Relaxed structures: amorphous Ge47As15Te29S9

A learned potential made each cell by melting and quenching, and DFT then relaxed it at 0 K.

A cell of the glass, with its volume free (As14Ge45S9Te28), relaxed in r2SCAN+rVV10:
96
Lattice="13.8274 0 0 0 13.8274 0 0 0 13.8274" pbc="T T T"
Ge 11.32 9.883 0.11
As 7.602 3.761 0.406
S 5.926 7.854 0.437
Ge 3.293 5.011 0.541
Te 3.952 2.521 0.725
Ge 9.028 7.409 0.84
Ge 5.278 10.026 0.794
S 11.457 7.619 0.872
As 7.563 13.552 0.926
Ge 7.507 11.1 1.075
Te 0.808 5.247 1.55
Ge 1.268 8.056 1.624
Ge 9.461 2.587 1.781
Ge 4.91 6.375 1.837
Te 13.448 0.503 1.981
S 11.581 11.001 2.041
As 9.68 0.114 2.149
Ge 1.22 12.314 2.283
Ge 6.944 5.056 2.406
Te 3.657 13.201 2.396
As 3.852 10.178 2.843
Te 11.596 3.85 2.889
S 8.5 6.671 2.875
As 3.349 7.707 3.138
Ge 11.486 9.159 3.464
S 0.062 8.553 3.628
Te 8.169 10.826 3.672
Ge 1.165 3.933 3.933
Ge 7.884 3.352 3.976
Te 6.156 1.226 4.051
Ge 0.34 1.571 4.234
Ge 8.376 13.602 4.224
Te 3.764 3.904 4.349
Ge 0.777 10.712 4.27
Ge 5.71 10.254 4.524
As 6.027 7.902 5.105
Ge 10.193 4.024 5.161
Te 12.154 11.231 5.235
Te 2.132 13.72 5.391
Ge 3.615 7.768 5.598
As 12.237 0.956 5.735
As 0.497 5.456 5.781
Te 10.328 6.531 6.081
Ge 2.251 9.841 6.135
Te 6.651 4.306 6.214
Ge 2.944 5.498 6.295
Te 5.699 12.052 6.416
Te 9.028 0.266 6.682
Ge 6.548 1.495 6.93
As 11.483 2.819 7.14
Ge 0.261 0.256 7.222
Ge 6.928 8.244 7.359
Ge 13.616 3.911 7.536
Ge 8.193 6.078 7.494
Te 8.898 9.914 7.607
Ge 3.767 10.967 7.719
Ge 12.189 10.343 7.786
Te 0.718 8.986 8.059
Te 4.12 4.966 8.536
S 12.964 12.518 8.548
As 1.191 2.156 8.582
Ge 3.966 2.098 8.714
Te 4.693 8.698 8.803
As 2.777 12.691 9.092
Te 12.994 5.741 9.253
Te 7.644 2.798 9.481
As 11.161 1.992 9.669
Ge 8.727 5.204 9.732
Ge 7.471 10.772 9.842
Ge 0.755 11.541 10.022
Te 5.886 13.58 10.048
Ge 11.02 4.394 10.267
Ge 13.521 1.818 10.545
Te 10.787 8.338 10.537
Ge 2.096 4.39 10.843
Te 9.617 12.164 10.928
S 3.534 2.418 10.991
Ge 8.256 8.741 11.276
As 7.34 6.363 11.377
Ge 3.789 12.698 11.403
S 0.16 13.581 11.428
Ge 6.872 1.515 11.677
Te 4.598 10.203 12.077
Ge 12.989 10.336 12.05
Te 0.463 7.931 12.171
S 3.355 5.788 12.292
Ge 5.364 3.411 12.42
Ge 11.922 6.975 12.473
Ge 8.693 0.123 12.559
Te 0.323 3.226 12.608
As 11.179 4.651 12.701
Ge 1.969 0.104 13.007
Ge 8.862 5.521 13.117
Te 10.764 1.55 13.224
Ge 8.895 9.607 13.542
Te 1.35 11.191 13.747

A cell of the glass, with its volume free (As16Ge49S9Te30), relaxed in r2SCAN+rVV10:
104
Lattice="14.1327 0 0 0 14.1327 0 0 0 14.1327" pbc="T T T"
Ge 0.096 9.123 0.037
Te 8.975 0.768 0.221
S 13.277 5.789 0.178
S 10.442 10.742 0.222
Ge 3.803 10.95 0.168
Ge 4.202 4.62 0.349
Ge 1.332 11.28 0.322
Ge 12.927 13.883 0.375
Ge 9.517 4.721 0.532
Ge 6.374 3.514 0.777
Te 1.857 3.608 1.026
Ge 4.194 7.063 1.116
Ge 10.541 2.521 1.527
Ge 10.833 8.839 1.468
As 7.295 11.82 1.479
Ge 11.232 12.343 1.629
Ge 7.412 9.311 1.695
As 6.999 1.364 1.868
Ge 0.396 0.24 2.185
As 13.134 8.8 2.22
Te 7.603 5.288 2.311
S 2.129 7.151 2.27
As 3.818 10.227 2.605
Ge 2.562 1.49 2.656
As 1.126 12.084 2.686
As 5.412 8.351 2.849
Ge 13.037 11.138 2.879
Te 11.696 5.527 3.091
Ge 9.126 12.384 3.051
As 9.175 8.55 3.241
Ge 1.594 5.071 3.312
Ge 5.624 11.763 3.265
As 8.317 2.606 3.612
Te 12.417 0.695 3.825
Te 4.309 4.522 4.035
Te 4.853 0.005 4.191
Ge 13.313 3.301 4.478
As 9.25 10.517 4.706
Te 8.801 0.143 4.834
Ge 12.623 7.281 4.964
Ge 9.848 5.044 5.055
Ge 6.216 2.585 5.223
Te 6.637 10.356 5.231
Te 1.683 2.153 5.345
Te 12.57 10.927 5.424
Ge 7.094 6.449 5.811
Ge 13.375 13.352 5.897
Te 3.066 8.136 6.018
S 14.002 5.677 6.07
Ge 4.652 6.012 6.189
S 10.555 7.069 6.326
Te 11.295 3.134 6.413
Te 2.987 11.959 6.833
Ge 5.086 13.553 6.781
Ge 1.448 14.115 6.892
Te 7.56 4.176 7.216
Ge 1.119 6.907 7.463
As 7.313 12.674 7.503
Te 4.354 1.696 7.889
Te 7.222 8.135 7.927
Ge 4.733 9.397 7.991
S 12.393 14.079 7.961
Te 10.053 10.698 8.076
Te 13.452 8.711 8.243
As 8.607 0.611 8.254
Ge 0.26 3.154 8.278
Ge 11.354 6.836 8.44
Ge 12.199 4.447 8.549
As 4.011 5.218 8.552
Ge 10.426 13.127 8.832
Ge 1.541 5.12 9.172
Ge 0.317 13.636 9.171
Ge 6.25 4.415 9.617
Te 4.054 7.567 9.861
Ge 6.674 12.589 9.94
Ge 5.755 1.929 10.178
Ge 9.686 7.541 10.223
Te 10.323 3.634 10.276
Ge 6.93 6.879 10.38
As 7.83 0.607 10.608
Te 0.18 1.773 10.627
Ge 9.514 10.196 10.636
Te 4.165 12.642 10.698
Ge 0.254 8.589 10.766
S 1.594 10.382 10.769
S 7.223 10.588 10.84
Ge 13.72 11.654 10.975
Ge 11.598 1.443 11.167
As 1.242 6.406 11.338
Te 10.601 12.81 11.425
Ge 3.609 1.483 11.463
Te 3.961 4.4 11.931
Ge 11.405 7.219 11.976
As 13.13 5.404 12.074
As 12.638 9.378 12.268
Te 7.748 4.08 12.753
S 0.334 12.865 13.025
Te 3.9 8.602 13.13
Ge 5.435 12.596 13.152
Te 7.739 8.12 13.499
Te 12.408 2.198 13.631
Te 4.195 0.723 14.021
Ge 10.1 7.064 14.045
Ge 1.256 6.882 14.09

A cell of the glass, with its volume free (As14Ge45S9Te28), relaxed in r2SCAN+rVV10:
96
Lattice="13.8183 0 0 0 13.8183 0 0 0 13.8183" pbc="T T T"
Ge 12.991 7.554 0.225
S 7.455 12.501 0.182
Te 11.791 9.951 0.316
Te 4.177 11.439 0.251
Te 1.931 4.6 0.507
Ge 11.195 13.458 0.921
Ge 0.851 1.138 1.004
Ge 13.071 3.324 1.124
Te 10.357 2.196 1.156
Ge 8.5 8.796 1.317
Te 4.993 1.821 1.509
Ge 5.487 5.539 1.646
Te 5.909 8.253 1.634
Te 0.029 12.504 1.67
Te 8.072 4.794 1.895
Ge 8.948 12.741 1.867
Te 1.963 8.609 1.961
Ge 2.257 11.212 1.96
As 12.17 6.346 2.208
Ge 9.816 6.877 2.284
Ge 2.535 2.081 2.673
As 8.413 10.616 2.98
S 7.809 0.472 3.063
As 4.091 6.114 3.604
Ge 5.817 10.98 3.61
Ge 10.85 1.952 3.736
Te 13.43 2.435 3.781
Ge 6.307 7.23 4.28
Ge 2.844 0.28 4.518
Te 3.052 11.423 4.495
As 5.935 2.975 4.587
As 10.627 13.526 4.643
Te 12.711 9.735 4.708
Ge 6.755 13.055 4.68
Ge 9.911 9.984 4.809
As 3.754 4.093 4.89
Te 9.391 7.299 4.983
Te 9.801 3.952 5.069
Ge 5.08 0.845 5.508
Te 13.503 5.391 5.538
Te 2.418 7.861 5.732
Te 6.153 9.465 5.768
Ge 11.961 7.418 5.921
Ge 8.729 13.178 6.189
Ge 12.414 13.6 6.332
Ge 1.078 0.375 6.405
Ge 7.546 3.403 6.439
Ge 12.19 3.273 6.684
Ge 12.078 11.207 6.908
Ge 3.339 5.389 7.026
S 5.605 6.346 7.064
As 9.556 10.954 7.063
Ge 3.705 11.447 7.589
As 8.077 1.315 7.717
Ge 5.573 1.156 7.888
Te 1.025 2.521 7.98
As 2.964 9.032 7.962
S 11.333 7.823 8.07
Te 1.254 12.299 8.23
S 4.867 3.265 8.377
Ge 6.714 4.72 8.559
Te 10.545 4.377 8.72
Ge 5.033 7.851 8.717
Ge 12.635 9.565 8.695
Te 11.463 0.099 8.801
As 6.603 11.511 8.881
Ge 1.022 8.688 9.545
As 7.069 9.104 9.456
As 4.292 0.307 9.785
Te 0.985 6.022 9.835
Ge 0.132 0.781 9.889
Ge 9.518 1.911 9.854
As 4.438 11.687 10.015
S 4.396 6.342 10.231
Ge 12.449 5.058 10.41
As 7.983 12.894 10.403
S 11.491 10.104 10.538
Ge 9.436 7.741 10.946
Ge 6.116 0.383 11.437
Te 6.891 2.885 11.406
Te 13.053 2.854 11.68
Te 1.579 9.978 11.749
Ge 1.991 3.486 11.839
S 7.825 6.084 11.822
Te 6.148 9.278 11.911
Ge 12.839 11.425 11.995
Ge 5.511 6.661 12.232
Te 11.235 6.271 12.405
Ge 8.847 11.788 12.414
Te 2.083 0.675 12.452
S 10.655 13.182 12.493
Ge 9.369 9.381 12.891
Ge 8.825 4.25 12.957
Ge 1.656 7.605 13.224
Ge 4.508 0.125 13.386
Ge 4.554 4.131 13.565

A cell of the glass, with its volume free (As16Ge49S9Te30), relaxed in r2SCAN+rVV10:
104
Lattice="14.1438 0 0 0 14.1438 0 0 0 14.1438" pbc="T T T"
As 13.508 4.488 0.435
Te 9.597 5.607 0.597
Ge 4.268 2.793 0.873
As 10.257 12.516 0.944
Te 6.17 7.519 0.99
Ge 10.672 8.084 1.091
S 2.406 9.294 1.125
Ge 4.438 12.589 1.13
S 2.648 6.027 1.164
As 6.651 11.258 1.358
Te 12.98 10.322 1.561
S 13.785 14.113 1.632
Ge 10.562 2.19 1.753
Ge 0.52 8.291 1.81
Ge 8.031 13.266 1.794
Ge 11.53 4.418 1.924
Ge 8.02 9.143 2.191
Ge 11.591 0.005 2.26
Ge 3.718 7.768 2.377
Te 4.998 0.724 2.484
Ge 3.267 4.347 2.483
Ge 0.329 12.189 2.631
Ge 2.789 11.959 2.928
As 1.17 3.364 3.212
Te 8.461 2.594 3.267
Te 9.836 11.107 3.92
Ge 8.336 6.032 3.951
S 7.075 8.134 4.204
Ge 7.976 0.211 4.323
Te 4.991 5.023 4.332
Ge 11.875 5.074 4.314
Ge 3.062 14.099 4.277
Te 0.973 7.584 4.425
Te 10.753 7.389 4.479
Ge 0.176 5.096 4.713
Ge 12.248 9.927 4.656
Te 3.754 10.25 4.693
Ge 11.997 14.096 4.715
As 5.764 11.974 4.836
S 12.966 2.007 4.964
Ge 2.22 2.144 5.063
Te 13.879 12.366 5.251
Ge 4.421 3.027 5.944
Ge 6.096 1.135 5.978
As 10.681 3.71 6.063
As 4.434 13.487 6.246
Ge 7.505 8.78 6.374
Ge 9.499 11.83 6.417
Te 10.151 0.22 6.554
Te 8.479 5.146 6.635
As 0.338 1.915 6.67
Ge 7.125 11.179 6.746
As 0.454 4.37 7.092
Te 5.144 7.709 7.093
Te 11.357 10.248 7.288
Ge 9.671 7.678 7.377
As 1.394 9.96 7.65
Ge 12.209 4.601 7.875
Te 4.06 4.24 8.247
Te 7.388 1.218 8.298
Ge 11.961 7.014 8.468
Ge 13.951 8.592 9.001
Te 5.858 11.23 8.997
Ge 6.449 6.243 9.13
Ge 3.385 8.891 9.078
As 13.973 13.032 9.292
As 1.813 11.613 9.384
Te 1.689 6.738 9.481
Te 8.291 8.356 9.626
Te 9.758 12.031 9.794
S 11.947 1.343 9.856
Ge 6.314 13.621 9.99
Te 0.946 3.085 10.06
Te 3.853 0.453 10.178
Te 8.695 4.355 10.288
Ge 11.383 4.291 10.4
Ge 12.281 11.592 10.43
Ge 9.833 0.557 10.486
Ge 4.806 2.943 10.466
S 11.698 6.571 10.672
As 13.327 9.503 11.236
Te 4.932 7.027 11.331
As 1.515 10.285 11.472
Ge 13.435 1.798 11.567
Ge 7.07 2.616 11.701
Ge 0.107 13.628 11.704
Ge 2.85 3.893 11.773
Ge 9.155 7.155 11.891
Ge 7.862 12.797 11.991
Ge 2.388 6.446 12.186
S 4.615 11.076 12.225
S 12.333 12.612 12.547
Ge 6.942 8.287 12.735
Ge 12.03 3.421 12.773
Ge 3.79 13.15 12.84
Ge 6.702 10.787 13.023
Ge 10.246 13.873 12.957
Te 9.962 9.496 13.057
As 1.497 12.156 13.083
As 9.957 2.215 13.543
Te 2.259 2.025 13.59
Te 5.974 4.185 13.661
Te 6.979 0.437 13.814
Te 13.259 7.045 14.006

A cell of the glass, with its volume free (As14Ge45S9Te28), relaxed in r2SCAN+rVV10:
96
Lattice="13.8285 0 0 0 13.8285 0 0 0 13.8285" pbc="T T T"
Ge 1.94 2.363 0.068
S 7.13 1.781 0.26
As 4.201 12.626 0.29
Te 4.767 8.429 0.479
Ge 9.569 2.162 0.592
Ge 8.535 9.783 0.595
Ge 7.951 12.126 1.236
Ge 4.595 4.367 1.539
Ge 8.25 5.761 1.505
As 2.9 0.523 1.612
Ge 7.156 8.012 1.638
Te 10.201 13.402 1.601
Ge 0.866 12.898 1.723
S 1.271 10.658 1.821
Te 1.117 6.358 1.936
Ge 2.256 3.926 2.019
Te 10.747 9.806 2.006
As 10.46 6.406 2.322
Ge 5.717 2.227 2.414
Te 12.75 2.994 2.489
Ge 3.407 7.535 2.634
Ge 7.381 3.98 3.13
Te 6.205 12.639 3.06
S 4.879 5.944 3.194
S 9.182 2.763 3.646
Ge 10.785 4.341 3.56
As 13.208 13.043 3.729
Te 7.285 8.815 4.069
Ge 1.122 10.127 4.052
Ge 9.798 7.916 4.255
As 13.115 8.448 4.316
As 3.322 9.142 4.504
Ge 13.077 1.519 4.618
Ge 2.687 4.071 4.636
Te 3.296 13.148 4.637
Ge 7.828 0.082 4.933
S 4.643 2.746 4.941
S 9.13 11.865 5.217
Ge 6.337 4.18 5.447
As 0.979 12.206 5.392
Ge 4.885 11.21 5.635
S 11.222 4.777 5.721
Te 0.551 6.544 5.68
Ge 11.479 9.522 5.971
Te 1.198 2.348 6.088
Ge 9.404 6.16 6.22
Ge 11.327 12.468 6.233
Te 11.153 1.337 6.343
Te 5.376 6.611 6.359
Ge 2.772 7.8 6.603
S 6.515 13.239 6.882
As 7.463 2.855 7.235
Ge 8.213 11.839 7.31
S 3.356 10.963 7.437
Te 10.839 7.698 7.88
Ge 12.689 5.662 7.968
Te 13.332 10.405 7.951
Te 7.218 9.6 8.117
Ge 8.503 4.851 8.234
As 3.917 0.725 8.372
Te 3.459 4.283 8.471
Ge 5.558 2.576 8.785
Te 10.198 12.597 8.754
Ge 1.605 8.862 8.928
Ge 5.141 6.334 8.96
Ge 4.894 10.523 8.994
Te 13.774 13.62 9.378
Te 10.602 4.138 9.688
As 7.353 6.269 9.918
Te 0.367 6.671 9.916
Ge 2.608 2.204 9.985
Ge 4.831 12.86 10
As 0.157 2.316 10.195
Te 4.16 8.321 10.402
Ge 12.217 10.585 10.371
Te 7.233 13.262 11.027
Ge 6.217 2.396 11.232
Ge 11.049 8.457 11.444
Te 1.013 10.094 11.419
Ge 1.107 12.695 11.537
Ge 10.527 5.894 11.746
Ge 6.751 4.806 11.81
Te 8.692 9.626 11.839
Ge 3.445 13.392 11.942
Te 10.722 1.366 12.009
Te 2.785 5.311 12.04
As 3.783 2.025 12.127
Ge 13.487 2.101 12.68
Ge 0.675 6.805 12.933
Ge 11.114 12.606 12.885
As 8.8 4.716 13.149
Te 12.546 4.864 13.194
Ge 4.973 5.754 13.343
As 13.5 13.381 13.407
Ge 6.529 13.467 13.584
Te 12.374 8.912 13.728

A cell of the glass, with its volume free (As16Ge49S9Te30), relaxed in r2SCAN+rVV10:
104
Lattice="14.2266 0 0 0 14.2266 0 0 0 14.2266" pbc="T T T"
As 10.54 8.68 0.203
Te 2.461 3.508 0.403
Ge 1.961 0.073 0.55
Ge 4.693 1.22 0.595
S 2.048 11.831 0.616
Ge 5.426 5.199 0.661
As 7.499 6.564 0.676
Te 13.549 0.946 0.879
As 10.366 4.158 1.039
As 7.294 10.421 1.113
As 9.355 11.902 1.387
Te 13.826 6.012 1.495
Te 6.748 3.073 1.602
S 5.768 13.653 1.568
Ge 4.633 8.839 1.936
Ge 11.852 13.441 2.119
S 2.199 8.875 2.227
Te 10.601 6.061 2.8
Te 12.684 9.707 2.908
Te 4.65 6.138 3.006
Ge 10.123 10.346 3.149
Ge 7.95 6.132 3.15
Ge 0.606 2.716 3.307
Te 1.921 0.314 3.445
Ge 3.955 2.135 3.416
Ge 1.98 6.786 3.422
As 13.705 12.11 3.381
S 10.987 0.848 3.549
Te 4.294 11.345 3.614
Te 8.021 8.784 3.992
Te 7.801 0.907 4.401
Ge 12.704 1.865 4.698
Ge 1.944 10.798 4.896
Te 2.492 3.631 5.115
Ge 10.261 11.626 5.246
As 5.338 0.902 5.306
Ge 12.592 12.259 5.55
Ge 10.007 7.779 5.611
Te 3.02 8.261 5.624
Ge 5.024 12.692 5.69
Ge 8.652 13.305 6.046
Te 11.685 3.899 6.065
As 7.855 4.181 6.276
Te 13.029 7.345 6.407
As 12.339 0.25 6.547
Ge 6.027 7.547 6.634
Ge 1.994 0.724 6.722
As 6.939 11.739 6.883
S 13.727 11.016 7.105
Te 2.897 12.234 7.173
Ge 1.311 7.287 7.334
Te 9.926 9.979 7.317
Ge 9.677 2.849 7.358
Te 8.6 6.416 7.468
Ge 10.037 0.365 7.631
Ge 5.566 2.083 7.556
S 4.755 5.776 7.716
As 1.185 4.844 7.945
Ge 12.395 9.363 8.344
Ge 6.433 4.275 8.449
Te 14 0.605 8.503
Ge 13.07 5.547 8.458
Te 5.535 9.337 8.544
S 7.206 0.93 8.706
Ge 6.345 13.076 8.907
Te 3.375 1.535 8.99
S 1.349 8.657 9.139
Ge 0.214 12.202 9.177
Ge 4.345 7.128 9.775
Te 9.511 3.546 9.947
Ge 10.268 13.814 10.055
Ge 0.086 7.051 10.192
Ge 4.143 13.476 10.24
Te 2.024 5.117 10.4
Te 9.876 8.247 10.415
Te 12.034 11.699 10.41
Ge 11.543 5.217 10.515
Te 8.135 12.103 10.644
Te 6.558 6.246 11.106
Ge 7.379 8.826 11.247
Ge 2.183 11.678 11.215
Ge 10.88 1.497 11.604
As 5.832 3.026 11.718
Te 1.192 14.198 11.806
S 13.533 8.135 12.031
Te 13.172 3.69 12.137
As 5.155 0.705 12.245
Ge 11.358 7.33 12.461
Ge 7.286 13.745 12.576
Ge 12.848 14.154 12.729
Ge 4.177 4.669 12.786
Ge 0.761 10.495 13.193
Ge 12.691 11.703 13.176
Te 4.2 8.836 13.298
Ge 3.79 11.508 13.263
As 9.128 0.968 13.415
Ge 7.692 3.004 13.352
As 8.948 5.167 13.463
As 10.326 10.965 13.537
Ge 1.175 5.625 13.567
Ge 8.136 8.693 13.724
Ge 12.091 5.279 13.913
Ge 6.093 12.192 14.128
Ge 1.645 8.239 14.205
